Relaxed structures from a DFT study of As on Al's site in ScAl7N8 (Cm)

They can include metastable forms and reference structures, such as a clean host or a free molecule. Learned potentials proposed many of the starting structures, and made any amorphous part.

A periodic cell (Al27AsN32Sc4, charge +1, atomic moments summing to 0.7 μB), relaxed in r2SCAN:
64
Lattice="-5.0116 6.3218 5.4805 5.0116 6.3218 -5.4805 -5.0257 6.3218 -5.484" pbc="T T T"
Al 0.026 11.05 -8.201
N -0.633 9.48 -7.414
Al -2.518 9.471 -7.324
Al -2.442 12.642 -7.294
N -0.53 12.642 -7.3
Al -4.982 9.468 -5.469
N -3.027 9.473 -5.467
Sc -0.015 9.486 -5.481
N 2.05 9.468 -5.481
Sc -5.04 12.642 -5.459
N -2.966 12.642 -5.478
Al -4.981 15.816 -5.469
N -3.026 15.811 -5.467
As 0.011 6.32 -5.439
N 2.054 6.32 -5.424
Al -2.515 7.887 -4.529
Al 2.584 7.95 -4.503
N -5.581 7.989 -4.488
N -5.617 10.938 -4.529
Al -2.475 11.077 -4.543
N -0.594 11.153 -4.502
Al -2.475 14.207 -4.543
N -5.617 14.346 -4.528
N -5.581 17.295 -4.488
N -0.599 7.792 -4.436
Al -4.99 11.006 -2.788
Al -4.99 14.278 -2.787
N -3.078 4.728 -2.717
Al 0.05 4.754 -2.665
N 1.945 4.752 -2.713
Al -4.985 7.912 -2.721
N -3.078 7.913 -2.718
Al 0.05 7.886 -2.665
N 1.945 7.889 -2.713
N -3.087 11.049 -2.727
Al 0.016 11.077 -2.743
N -3.088 14.235 -2.727
N -5.629 12.642 -2.053
N -0.621 6.32 -1.92
N -5.644 9.482 -1.934
Al -7.516 12.642 -1.879
Al -2.506 12.642 -1.867
N -0.632 12.642 -1.942
Al -2.446 3.155 -1.824
N -0.53 3.151 -1.824
Al -2.51 6.32 -1.831
Al -7.528 9.491 -1.844
Al -2.445 9.485 -1.824
N -0.529 9.49 -1.823
Al -4.982 6.32 0.026
N -3.03 6.32 0.02
Sc -5.026 9.476 -0.001
N -2.961 9.494 0
N -7.942 12.642 -0.021
Al -2.47 4.719 0.938
Al -2.471 7.92 0.938
N -5.606 7.809 0.979
Al -2.427 11.013 0.977
Al -7.527 11.075 0.952
N -5.611 11.17 1.045
N -3.098 4.739 2.742
Al -4.995 7.886 2.738
N -3.097 7.901 2.742
Sc -5.01 6.32 5.473

A periodic cell (Al27AsN32Sc4, charge +2), relaxed in r2SCAN:
64
Lattice="-5.0116 6.3218 5.4805 5.0116 6.3218 -5.4805 -5.0257 6.3218 -5.484" pbc="T T T"
Al 0.037 11.012 -8.251
N -0.637 9.501 -7.414
Al -2.521 9.483 -7.33
Al -2.51 12.648 -7.311
N -0.53 12.716 -7.346
Al -2.58 15.798 -7.324
N 1.993 6.326 -5.464
Al -4.973 9.522 -5.472
N -3.043 9.481 -5.464
Sc 0.004 9.486 -5.486
N 2.082 9.473 -5.477
N -2.947 12.646 -5.49
Sc -5.027 12.654 -5.476
Al -4.987 15.797 -5.458
N -3.024 15.809 -5.472
Al 0.031 6.321 -5.448
Al -2.458 7.885 -4.597
N -0.598 7.813 -4.488
Al 2.494 7.911 -4.532
N -5.603 10.967 -4.489
Al -2.464 11.08 -4.545
N -0.582 11.164 -4.517
Al -2.473 14.213 -4.533
N -5.603 14.321 -4.489
N -5.605 17.297 -4.51
N -5.598 7.996 -4.434
Al -4.97 11.08 -2.756
Al 0.03 11.082 -2.75
N -3.086 4.726 -2.722
Al 0.024 4.762 -2.724
N 1.938 4.76 -2.722
As -4.986 7.929 -2.743
N -3.14 7.914 -2.73
Al 0.023 7.883 -2.735
N 1.932 7.889 -2.725
N -3.08 11.046 -2.73
Al -4.994 14.245 -2.727
N -3.087 14.239 -2.727
N -5.636 9.427 -1.971
N -0.631 12.639 -1.951
N -0.639 6.333 -1.934
Al -2.439 3.148 -1.826
N -0.52 3.153 -1.809
Al -2.499 6.275 -1.813
Al -2.423 9.532 -1.798
N -0.526 9.477 -1.833
Al -7.461 12.642 -1.833
N -5.542 12.626 -1.814
Al -2.516 12.651 -1.849
N -3.031 6.323 0.017
Sc -5.022 9.496 0.034
N -2.96 9.484 0
N -7.984 12.64 -0.006
Sc -0.008 12.619 -0.033
Al -4.962 6.344 0.072
Al -2.46 4.722 0.948
Al -7.484 11.082 0.945
Al -2.466 11.051 0.947
N -5.597 7.827 0.991
Al -2.456 7.921 0.952
N -5.602 11.161 0.997
N -3.067 4.747 2.758
Al -4.974 7.885 2.752
N -3.069 7.888 2.758

A periodic cell (Al27AsN32Sc4), relaxed in r2SCAN:
64
Lattice="-5.0116 6.3218 5.4805 5.0116 6.3218 -5.4805 -5.0257 6.3218 -5.484" pbc="T T T"
Al -0.001 10.913 -8.204
N -0.654 9.326 -7.491
Al -2.509 9.475 -7.376
Al -2.436 12.53 -7.255
Al -2.541 15.809 -7.335
N -0.691 12.035 -6.968
Sc -0.073 9.611 -5.562
N 1.993 6.342 -5.473
N -2.952 6.355 -5.493
Al 0.037 6.354 -5.485
N -3.015 9.523 -5.504
N 2.022 9.513 -5.501
Al -4.955 9.574 -5.533
N -3.025 15.816 -5.479
Sc -5.025 6.35 -5.449
Al 0.01 12.564 -5.374
N -3.026 12.662 -5.45
Al -4.984 15.803 -5.447
Al -2.419 7.935 -4.603
Al 2.498 7.952 -4.559
N -5.614 8.119 -4.572
Al -2.478 14.209 -4.55
N -0.541 7.87 -4.538
N -5.611 11.005 -4.528
Al -2.459 11.113 -4.531
N -5.614 14.311 -4.525
N -5.613 17.296 -4.497
N -0.605 11.143 -4.334
N -3.096 4.727 -2.759
N 1.884 4.727 -2.765
Al 0 4.77 -2.786
Al 0.053 7.898 -2.766
As -5.024 7.984 -2.774
N -3.031 7.992 -2.786
Al -4.963 11.119 -2.789
Al -4.97 14.174 -2.778
N 1.991 7.855 -2.714
N -3.075 11.075 -2.719
Al 0.052 11.08 -2.659
N -3.064 14.234 -2.739
N -0.663 6.343 -2.011
N -5.646 9.591 -1.996
N -0.543 3.183 -1.86
Al -2.544 6.322 -1.869
N -0.606 12.662 -1.888
Al -2.456 3.168 -1.841
Al -2.405 9.534 -1.826
N -0.494 9.469 -1.799
N -5.543 12.634 -1.841
Al -7.456 12.658 -1.843
Al -2.489 12.66 -1.842
Sc -0.044 6.348 -0.064
N -3.038 6.333 -0.001
Sc -5.027 9.484 -0.022
N -2.958 9.493 -0.021
Al -2.472 4.738 0.932
Al -2.471 7.922 0.928
Al -7.483 11.096 0.921
Al -2.474 11.06 0.935
N -5.606 11.175 0.932
N -5.606 7.805 0.969
Al -4.994 7.89 2.737
N -3.098 7.879 2.73
N -3.06 4.761 2.759

A periodic cell (Al27AsN32Sc4, charge -2), relaxed in r2SCAN:
64
Lattice="-5.0116 6.3218 5.4805 5.0116 6.3218 -5.4805 -5.0257 6.3218 -5.484" pbc="T T T"
Al -0.013 10.925 -8.222
N -0.659 9.324 -7.508
Al -2.513 9.486 -7.381
Al -2.543 15.795 -7.354
Al -2.482 12.542 -7.281
N -0.764 11.98 -6.956
Sc -0.117 9.645 -5.568
N -2.921 6.368 -5.493
N -3.007 9.537 -5.506
N 1.944 9.565 -5.519
N -3.039 12.678 -5.45
N -3.043 15.816 -5.476
Sc -5.025 6.418 -5.367
Al -4.989 15.823 -5.446
Al -2.421 7.94 -4.585
N -0.535 7.876 -4.564
Al 2.491 7.96 -4.608
N -5.603 11 -4.538
Al -2.45 11.135 -4.531
Al -2.488 14.219 -4.535
N -5.599 14.314 -4.525
N -5.634 17.291 -4.49
N -0.595 11.198 -4.347
N -3.099 4.75 -2.762
N 1.878 4.724 -2.782
Al 0.005 4.764 -2.833
Al 0.04 7.906 -2.785
Al -4.975 11.069 -2.79
Al -4.97 14.167 -2.773
N 1.961 7.853 -2.734
N -2.847 7.982 -2.748
N -3.072 11.067 -2.715
Al 0.056 11.106 -2.664
N -3.069 14.235 -2.719
As -4.84 7.824 -2.254
N -0.607 6.325 -2.017
N -5.699 9.591 -1.995
N -0.55 3.228 -1.909
Al -2.474 6.325 -1.86
N -5.556 12.622 -1.871
N -0.597 12.643 -1.865
Al -2.457 3.182 -1.826
Al -2.367 9.529 -1.812
N -0.461 9.489 -1.802
Al -7.465 12.656 -1.842
Al -2.474 12.657 -1.815
Al 0.04 3.223 -0.068
Sc -0.05 6.337 -0.058
Sc -4.997 9.387 -0.069
Al -4.982 6.338 0.044
N -2.982 6.323 0.013
N -2.915 9.496 -0.011
N -3.081 12.637 -0.003
Al -5.003 12.657 -0.024
N -0.763 1.787 0.573
Al -2.469 4.727 0.937
Al -2.454 7.926 0.931
Al -7.469 11.097 0.906
Al -2.481 11.069 0.924
N -5.606 11.153 0.899
N -5.643 7.801 1.041
N -3.104 7.884 2.733
N -3.064 4.766 2.757
Al -5.017 7.89 2.78

A periodic cell (Al27AsN32Sc4, charge -4), relaxed in r2SCAN:
64
Lattice="-5.0116 6.3218 5.4805 5.0116 6.3218 -5.4805 -5.0257 6.3218 -5.484" pbc="T T T"
Al 0.022 10.875 -8.2
N -0.638 9.257 -7.527
Al -2.468 9.524 -7.364
Al -2.556 15.762 -7.37
Al -2.366 12.656 -7.279
N -0.704 11.671 -6.757
Sc -0.098 9.719 -5.596
N 1.96 6.314 -5.472
N -2.915 6.37 -5.472
Al -4.982 9.555 -5.512
N -3.003 9.551 -5.502
N 1.964 9.609 -5.529
N -2.984 12.686 -5.432
Al -4.959 15.83 -5.413
N -3.012 15.808 -5.444
Sc -5.019 6.46 -5.217
N -0.485 7.882 -4.689
Al -2.351 7.96 -4.603
Al 2.422 7.996 -4.561
N -5.583 11.039 -4.539
Al -2.427 11.137 -4.509
Al -2.444 14.213 -4.508
N -5.586 14.302 -4.53
N -5.637 17.276 -4.453
N -0.594 11.178 -4.226
N -3.079 4.735 -2.772
Al 0.041 4.774 -2.82
N 1.924 4.769 -2.762
Al -0.224 7.941 -2.802
N 1.74 7.927 -2.766
N -2.452 8.031 -2.793
Al -4.968 11.041 -2.781
Al -4.944 14.124 -2.778
N -3.067 11.1 -2.696
N -3.045 14.234 -2.696
Al 0.083 11.128 -2.568
As -5.288 7.475 -2.104
N -0.64 6.266 -1.994
N -5.72 9.595 -2.013
N -0.515 3.235 -1.874
Al -2.565 6.405 -1.889
N -5.539 12.599 -1.872
Al -2.425 3.201 -1.817
Al -2.359 9.547 -1.814
Al -7.444 12.66 -1.819
Al -2.432 12.665 -1.788
N -0.554 12.675 -1.756
N -0.458 9.569 -1.705
Sc 0.003 6.347 -0.097
Sc -5.045 9.32 -0.12
N -2.998 6.347 0.046
N -2.954 9.485 -0.006
Al -4.967 12.643 -0.038
Al -4.994 6.305 0.145
N -0.797 1.836 0.657
Al -2.451 4.758 0.948
Al -2.448 7.931 0.949
Al -7.434 11.097 0.913
N -5.566 11.124 0.894
Al -2.484 11.058 0.933
N -5.611 7.791 1.148
N -3.049 4.792 2.774
N -3.073 7.903 2.767
Al -4.975 7.9 2.855

A periodic cell (Al27AsN32Sc4, charge -3, atomic moments summing to 0.6 μB), relaxed in r2SCAN:
64
Lattice="-5.0116 6.3218 5.4805 5.0116 6.3218 -5.4805 -5.0257 6.3218 -5.484" pbc="T T T"
Al 0.009 10.87 -8.23
N -0.651 9.267 -7.54
Al -2.488 9.509 -7.387
Al -2.557 15.79 -7.369
Al -2.367 12.607 -7.296
N -0.721 11.746 -6.83
Sc -0.122 9.707 -5.608
N -2.918 6.37 -5.5
N -3.002 9.552 -5.521
N 1.951 9.589 -5.538
N -3 12.692 -5.465
Al -4.984 15.819 -5.451
N -3.034 15.816 -5.473
Sc -5.018 6.44 -5.308
N -0.522 7.894 -4.627
Al -2.401 7.954 -4.596
Al 2.467 7.986 -4.606
N -5.596 11.024 -4.552
Al -2.439 11.142 -4.536
Al -2.467 14.22 -4.531
N -5.591 14.299 -4.547
N -5.636 17.28 -4.489
N -0.599 11.199 -4.285
N -3.091 4.74 -2.783
Al 0.027 4.781 -2.836
N 1.91 4.761 -2.784
Al -0.047 7.923 -2.812
N 1.864 7.897 -2.772
N -2.753 7.991 -2.793
Al -4.971 11.053 -2.8
Al -4.955 14.128 -2.794
N -3.074 11.083 -2.722
N -3.057 14.231 -2.717
Al 0.06 11.112 -2.622
As -5.197 7.657 -2.128
N -0.631 6.315 -2.03
N -5.717 9.6 -2.006
N -0.532 3.241 -1.9
Al -2.526 6.37 -1.893
N -5.55 12.603 -1.881
Al -2.443 3.194 -1.834
Al -2.392 9.515 -1.842
N -0.477 9.508 -1.78
Al -7.457 12.661 -1.844
Al -2.458 12.655 -1.813
N -0.579 12.658 -1.814
Al 0.049 3.234 -0.058
Sc -0.016 6.34 -0.103
Sc -5.021 9.361 -0.085
N -2.993 6.336 0.014
N -2.939 9.489 -0.021
N -3.07 12.644 -0.009
Al -4.993 12.665 -0.04
Al -4.987 6.326 0.093
N -0.762 1.816 0.619
Al -2.464 4.747 0.929
Al -2.451 7.926 0.926
Al -7.453 11.102 0.896
N -5.587 11.149 0.888
Al -2.485 11.066 0.912
N -5.63 7.803 1.1
N -3.092 7.895 2.736
N -3.064 4.78 2.754
Al -4.996 7.898 2.816

A periodic cell (Al27AsN32Sc4, charge -1, atomic moments summing to 0.6 μB), relaxed in r2SCAN:
64
Lattice="-5.0116 6.3218 5.4805 5.0116 6.3218 -5.4805 -5.0257 6.3218 -5.484" pbc="T T T"
Al -0.003 10.922 -8.222
N -0.655 9.342 -7.488
Al -2.515 9.48 -7.373
Al -2.471 12.545 -7.284
Al -2.562 15.822 -7.345
N -0.714 12.077 -7.032
Sc -0.072 9.593 -5.554
Al 0.027 6.338 -5.491
N 1.969 6.328 -5.477
N -2.933 6.351 -5.5
Al -4.98 9.525 -5.506
N -3.017 9.521 -5.504
N 2.008 9.518 -5.501
N -3.027 12.661 -5.461
Al -4.991 15.807 -5.456
N -3.043 15.814 -5.477
Sc -5.02 6.363 -5.425
N -5.661 8.067 -4.654
Al -2.428 7.929 -4.598
Al 2.534 7.942 -4.561
N -0.544 7.859 -4.546
N -5.613 11.001 -4.537
Al -2.462 11.114 -4.54
Al -2.49 14.21 -4.548
N -5.611 14.311 -4.527
N -5.62 17.284 -4.499
N -0.603 11.167 -4.38
N -3.092 4.732 -2.761
N 1.88 4.722 -2.774
Al 0.002 4.751 -2.801
Al 0.047 7.897 -2.774
N -2.928 7.979 -2.77
Al -4.974 11.123 -2.795
Al -4.975 14.185 -2.777
N 1.97 7.863 -2.717
N -3.077 11.071 -2.724
Al 0.038 11.103 -2.687
N -3.073 14.237 -2.733
As -4.905 7.953 -2.371
N -0.63 6.325 -2.013
N -5.713 9.675 -1.979
N -0.546 3.189 -1.863
Al -2.501 6.318 -1.869
N -5.55 12.65 -1.854
N -0.614 12.657 -1.888
Al -2.455 3.169 -1.833
Al -2.381 9.532 -1.825
N -0.478 9.486 -1.815
Al -7.46 12.659 -1.849
Al -2.491 12.659 -1.833
Sc -0.043 6.338 -0.062
Sc -5.008 9.431 -0.054
N -3.021 6.327 -0.007
N -2.928 9.495 -0.022
Al -5 6.298 0.052
Al -2.475 4.735 0.929
Al -2.466 7.922 0.923
Al -7.47 11.09 0.91
Al -2.475 11.06 0.928
N -5.601 11.157 0.923
N -5.633 7.8 1.002
N -3.082 4.777 2.745
Al -5.007 7.889 2.75
N -3.102 7.885 2.727

A periodic cell (Al27AsN32Sc4, charge +1, atomic moments summing to 0.7 μB), relaxed in r2SCAN:
64
Lattice="-5.0116 6.3218 5.4805 5.0116 6.3218 -5.4805 -5.0257 6.3218 -5.484" pbc="T T T"
Al 0.023 10.97 -8.237
N -0.648 9.44 -7.435
Al -2.525 9.475 -7.351
Al -2.493 12.599 -7.299
Al -2.566 15.817 -7.333
N -0.601 12.429 -7.215
Al 0.033 6.327 -5.469
N 1.993 6.331 -5.472
Al -4.971 9.535 -5.496
N -3.037 9.492 -5.486
Sc -0.012 9.5 -5.505
N 2.067 9.483 -5.488
N -2.985 12.643 -5.479
Al -4.989 15.802 -5.462
N -3.034 15.809 -5.48
Al -2.445 7.9 -4.603
N -0.575 7.819 -4.508
Al 2.509 7.922 -4.541
N -5.598 8.044 -4.487
N -5.607 10.985 -4.513
Al -2.472 11.085 -4.545
N -0.597 11.143 -4.469
Al -2.48 14.207 -4.549
N -5.615 14.323 -4.507
N -5.61 17.294 -4.511
Al 0.011 4.76 -2.755
N -3.063 7.952 -2.766
Al -4.968 11.119 -2.775
Al -4.989 14.231 -2.752
N -3.086 4.724 -2.743
N 1.91 4.74 -2.745
Al 0.033 7.886 -2.748
N 1.955 7.878 -2.721
As -5.005 7.959 -2.718
N -3.077 11.062 -2.731
Al 0.03 11.085 -2.732
N -3.081 14.241 -2.738
N -0.647 6.331 -1.969
N -5.661 9.568 -1.979
N -0.625 12.648 -1.936
Al -2.507 12.658 -1.852
Al -2.443 3.157 -1.837
N -0.53 3.161 -1.836
Al -2.517 6.299 -1.848
Al -2.413 9.531 -1.82
N -0.51 9.48 -1.829
Al -7.461 12.65 -1.846
N -5.544 12.652 -1.832
N -3.037 6.325 -0.002
Sc -0.025 6.341 -0.026
Sc -5.029 9.49 -0.003
N -2.961 9.488 -0.02
Sc -0.007 12.642 -0.01
N -7.977 12.652 -0.017
Al -4.984 6.295 0.064
Al -2.465 4.731 0.934
Al -2.471 7.922 0.931
Al -7.488 11.084 0.927
Al -2.47 11.051 0.936
N -5.606 7.809 0.969
N -5.607 11.163 0.966
N -3.077 4.761 2.744
Al -4.986 7.885 2.733
N -3.084 7.884 2.737

A periodic cell (Al27AsN32Sc4, charge -1, atomic moments summing to 0.6 μB), relaxed in r2SCAN:
64
Lattice="-5.0116 6.3218 5.4805 5.0116 6.3218 -5.4805 -5.0257 6.3218 -5.484" pbc="T T T"
Al 0.015 11.051 -8.161
N -0.648 9.475 -7.402
Al -2.524 9.483 -7.324
Al -2.463 12.656 -7.299
N -0.554 12.658 -7.291
N 2.604 6.345 -5.5
Sc -0.043 9.413 -5.469
Al -4.975 9.484 -5.469
N -3.049 9.503 -5.477
N 2.036 9.45 -5.466
N -2.97 12.656 -5.475
Al -4.981 15.826 -5.476
N -3.058 15.801 -5.486
Sc -5.051 12.657 -5.397
As 0.04 6.294 -5.043
Al -2.476 14.23 -4.55
Al -2.63 7.884 -4.522
Al 2.658 7.931 -4.521
N -5.634 10.927 -4.546
Al -2.476 11.082 -4.549
N -0.593 11.134 -4.545
N -5.638 14.388 -4.548
N -5.498 8.05 -4.437
N -5.502 17.267 -4.444
N -0.773 7.872 -4.333
Al -5.02 11.068 -2.783
Al 0.033 11.077 -2.78
Al -5.02 14.253 -2.786
N -3.115 4.742 -2.652
N 1.944 4.763 -2.721
Al -4.986 7.942 -2.68
N -3.1 7.927 -2.66
Al 0.029 7.895 -2.656
N 1.945 7.904 -2.726
N -3.091 11.063 -2.74
N -3.09 14.251 -2.743
Al 0.026 4.763 -2.642
N -5.685 12.662 -2.194
N -0.572 12.653 -2.073
N -0.62 6.333 -1.858
N -5.654 9.517 -1.921
Al -7.498 12.654 -1.871
Al -2.45 12.658 -1.879
N -0.54 3.139 -1.802
Al -2.456 3.154 -1.81
Al -2.511 6.333 -1.803
Al -7.532 9.505 -1.846
Al -2.454 9.517 -1.812
N -0.538 9.521 -1.815
Al -4.992 6.332 0.026
N -3.043 6.337 0.041
N -2.974 9.549 0.014
Sc -5.058 9.57 0.016
N -8.039 12.65 -0.031
Sc -0.169 12.661 -0.044
Al -2.478 4.716 0.941
N -5.604 7.848 0.938
Al -2.481 7.957 0.943
Al -7.662 11.09 0.965
Al -2.36 11.074 0.96
N -5.817 11.073 1.182
N -3.102 4.728 2.731
Al -4.98 7.911 2.704
N -3.103 7.938 2.734

A periodic cell (Al27AsN32Sc4, charge -4), relaxed in r2SCAN:
64
Lattice="-5.0116 6.3218 5.4805 5.0116 6.3218 -5.4805 -5.0257 6.3218 -5.484" pbc="T T T"
Al 0.018 11.064 -8.165
N -0.681 9.496 -7.475
Al -2.529 9.469 -7.336
Al -2.476 12.647 -7.278
N -0.57 12.647 -7.29
N -3.108 6.325 -5.464
Sc -0.041 9.196 -5.511
Al -4.942 9.389 -5.497
N 2.047 9.416 -5.469
N -3.03 9.457 -5.499
N -2.958 12.648 -5.455
N -3.031 15.837 -5.499
Al -4.943 15.903 -5.498
N 2.549 6.325 -5.401
Sc -5.061 12.647 -5.249
N -5.633 10.801 -4.64
Al -2.408 11.038 -4.591
N -0.535 11.093 -4.615
Al -2.408 14.258 -4.59
N -5.634 14.494 -4.639
Al -2.537 7.843 -4.489
Al 2.632 7.907 -4.494
N -5.513 8.001 -4.435
N -5.512 17.292 -4.436
N -0.773 7.988 -4.186
Al -4.992 10.961 -2.881
N -5.766 12.646 -2.886
Al -4.991 14.333 -2.88
N -3.063 10.999 -2.814
Al -0.001 11.077 -2.824
N -3.061 14.296 -2.813
N 1.932 4.762 -2.691
Al -4.993 7.909 -2.684
N 1.932 7.888 -2.691
N -3.118 4.75 -2.619
Al 0.014 4.755 -2.615
N -3.116 7.901 -2.62
Al 0.014 7.896 -2.614
N -0.679 12.647 -2.115
N -5.693 9.477 -1.994
Al -7.541 9.504 -1.855
Al -7.446 12.647 -1.877
N -0.525 3.082 -1.788
Al -2.431 3.151 -1.814
Al -2.469 6.326 -1.779
N -0.584 6.325 -1.762
Al -2.433 9.5 -1.814
N -0.527 9.569 -1.789
Al -2.621 12.646 -1.822
As -5.126 12.651 -0.922
Sc -0.213 12.648 -0.086
Al -4.968 6.325 0.009
N -2.963 9.558 0.012
Sc -5.052 9.775 -0.029
N -3.017 6.326 0.056
Al -2.469 4.68 0.933
N -5.547 7.877 0.866
Al -2.469 7.971 0.934
Al -7.551 11.129 0.992
Al -2.378 11.066 0.987
N -5.788 10.978 1.296
N -3.12 4.728 2.731
Al -5.012 7.896 2.656
N -3.119 7.921 2.732

A periodic cell (Al27AsN32Sc4, charge -4), relaxed in r2SCAN:
64
Lattice="-5.0116 6.3218 5.4805 5.0116 6.3218 -5.4805 -5.0257 6.3218 -5.484" pbc="T T T"
Al 0.044 11.028 -8.148
N -0.649 9.45 -7.428
Al -2.51 9.455 -7.317
Al -2.463 12.632 -7.259
N -0.55 12.607 -7.273
Sc -0.029 9.254 -5.452
Al -4.944 9.384 -5.5
N 2.058 9.411 -5.451
N -3.034 9.466 -5.49
N -2.983 15.839 -5.459
Al -4.91 15.91 -5.474
N 2.552 6.311 -5.417
N -3.139 6.362 -5.402
N -2.956 12.641 -5.434
Sc -5.065 12.623 -5.195
N -5.621 10.769 -4.601
Al -2.416 11.033 -4.562
N -0.538 11.112 -4.583
N -5.608 14.503 -4.639
Al -2.547 7.868 -4.461
Al 2.636 7.886 -4.492
N -5.515 7.982 -4.451
Al -2.421 14.229 -4.545
N -5.518 17.278 -4.405
N -0.794 8.072 -4.147
N -5.725 12.655 -2.904
Al -4.996 14.311 -2.883
Al -4.999 10.946 -2.807
N -3.047 10.989 -2.777
Al 0.024 11.067 -2.801
N 1.952 4.748 -2.68
Al -4.977 7.852 -2.705
N 1.935 7.866 -2.681
N -3.08 14.252 -2.746
N -3.071 4.723 -2.63
Al 0.039 4.784 -2.625
N -3.109 7.883 -2.597
Al 0.019 7.896 -2.591
N -0.644 12.643 -2.101
N -5.674 9.38 -2.003
Al -2.43 3.13 -1.787
N -0.523 3.105 -1.824
Al -2.457 6.314 -1.762
Al -7.512 9.479 -1.84
Al -2.419 9.481 -1.789
N -0.506 9.573 -1.754
Al -7.382 12.607 -1.845
Al -2.559 12.613 -1.814
N -0.579 6.323 -1.743
As -5.287 12.293 -0.684
Sc -5.058 9.702 -0.061
Sc -0.199 12.615 -0.071
Al -4.958 6.324 0.029
N -2.973 9.524 0.031
N -3.007 6.312 0.074
N -5.562 7.866 0.909
Al -2.443 4.672 0.965
Al -2.438 7.95 0.96
Al -2.385 11.05 0.987
Al -7.511 11.166 0.981
N -5.68 11.169 1.204
Al -4.977 7.886 2.678
N -3.101 4.706 2.754
N -3.092 7.902 2.759

A periodic cell (Al55AsN64Sc8, charge +2), relaxed in r2SCAN:
128
Lattice="-10.0372 -6.3218 -0.0035 10.0372 -6.3218 0.0035 0.0141 -6.3218 10.9645" pbc="T T T"
Al 0.032 -9.473 0.026
N 1.998 -9.478 0.022
N -7.996 -6.322 -0.002
As -4.991 -6.323 0.035
N -3.132 -6.321 0.017
Al 5.064 -6.321 0.029
N 7.02 -6.321 0.016
Sc 9.986 -6.322 0.004
Al 0.033 -3.169 0.026
N 1.998 -3.165 0.021
Al 2.476 -11.078 0.943
Al -7.561 -7.887 0.939
N -5.602 -4.895 0.95
Al -2.464 -11.053 0.952
N -0.579 -10.954 0.992
Al -2.456 -7.964 0.972
N -0.595 -7.976 0.98
Al 2.566 -7.88 0.954
Al 7.573 -7.912 0.956
N 4.449 -7.808 0.995
N -5.603 -7.749 0.951
Al 2.566 -4.763 0.955
N 4.45 -4.834 0.995
Al -2.455 -4.678 0.972
N -0.595 -4.667 0.98
N -0.579 -1.688 0.991
N -8.092 -7.917 2.75
Al -4.973 -11.09 2.752
N -3.07 -11.078 2.758
Al 0.027 -11.04 2.756
N 1.946 -11.047 2.753
Al -4.973 -7.879 2.786
N -3.083 -7.888 2.752
Al 0.035 -7.916 2.751
N 1.942 -7.915 2.753
Al 5.064 -7.875 2.756
N 6.968 -7.887 2.762
Al -4.972 -4.764 2.785
N -3.083 -4.755 2.752
Al 0.035 -4.727 2.751
N 1.943 -4.728 2.754
Al 0.027 -1.603 2.755
N -0.626 -9.475 3.544
N -5.645 -6.321 3.53
N 4.393 -6.322 3.549
N -0.625 -3.167 3.543
Al 2.502 -12.643 3.645
N -5.54 -9.478 3.64
Al -2.506 -9.49 3.65
N 4.498 -9.487 3.644
Al 2.509 -6.322 3.645
Al -2.431 -12.644 3.662
N -0.513 -12.643 3.663
Al -7.461 -9.487 3.657
Al 2.577 -9.478 3.66
Al 7.532 -9.475 3.653
Al -2.429 -6.322 3.664
N -0.52 -6.321 3.659
N -2.945 -12.644 5.483
Al 0.042 -12.643 5.514
N 1.997 -12.643 5.497
Sc 5.009 -12.644 5.485
N -7.961 -9.482 5.479
Al -4.981 -9.485 5.507
N -3.031 -9.484 5.498
Sc 0.002 -9.484 5.48
N 2.076 -9.482 5.483
Al 5.056 -9.48 5.511
N 7.006 -9.482 5.502
Sc 10.039 -9.48 5.483
N -2.955 -6.322 5.478
Al 0.042 -6.321 5.509
N 1.996 -6.322 5.501
Sc 5.024 -6.322 5.48
Al -2.455 -14.211 6.418
Al 2.561 -14.237 6.428
Al -2.455 -11.076 6.418
Al 7.581 -11.078 6.426
Al -7.484 -11.049 6.423
Al 2.561 -11.05 6.428
Al -2.456 -7.887 6.423
Al 2.554 -7.916 6.426
N -0.575 -14.129 6.478
N -0.575 -11.158 6.478
N -5.596 -10.978 6.483
N 4.447 -10.965 6.471
N -5.591 -8 6.468
N 4.442 -7.987 6.487
N -0.572 -7.81 6.467
N -0.572 -4.832 6.466
N -3.076 -14.24 8.242
Al 0.04 -14.205 8.233
N 1.948 -14.205 8.242
Al -10.004 -11.077 8.221
N -8.085 -11.074 8.241
Al 0.04 -11.082 8.233
N 1.948 -11.082 8.241
Al 5.067 -11.056 8.225
Al -4.963 -10.991 8.217
N -3.076 -11.048 8.243
N 6.971 -11.048 8.239
Al 5.075 -7.975 8.222
Al -4.971 -7.91 8.222
N -3.066 -7.918 8.236
Al 0.033 -7.888 8.225
N 1.952 -7.891 8.244
N -5.633 -9.47 9.037
N 4.404 -9.496 9.04
N -0.609 -6.322 9.021
Al -2.42 -15.814 9.136
N -0.508 -15.802 9.149
Al 2.514 -15.795 9.122
Al -7.525 -12.644 9.141
Al -2.494 -12.644 9.069
N -0.634 -12.643 9.05
Al 2.609 -12.643 9.134
N 4.524 -12.644 9.147
Al 7.542 -12.643 9.118
Al -2.42 -9.473 9.136
N -0.507 -9.485 9.149
Al 2.514 -9.493 9.122
N -5.535 -12.643 9.229
N -2.948 -15.806 10.961
Sc 5.028 -15.775 10.958
Sc 0.063 -12.643 10.962
N 2.113 -12.643 10.961
N -2.949 -9.481 10.961
Sc 5.029 -9.511 10.958
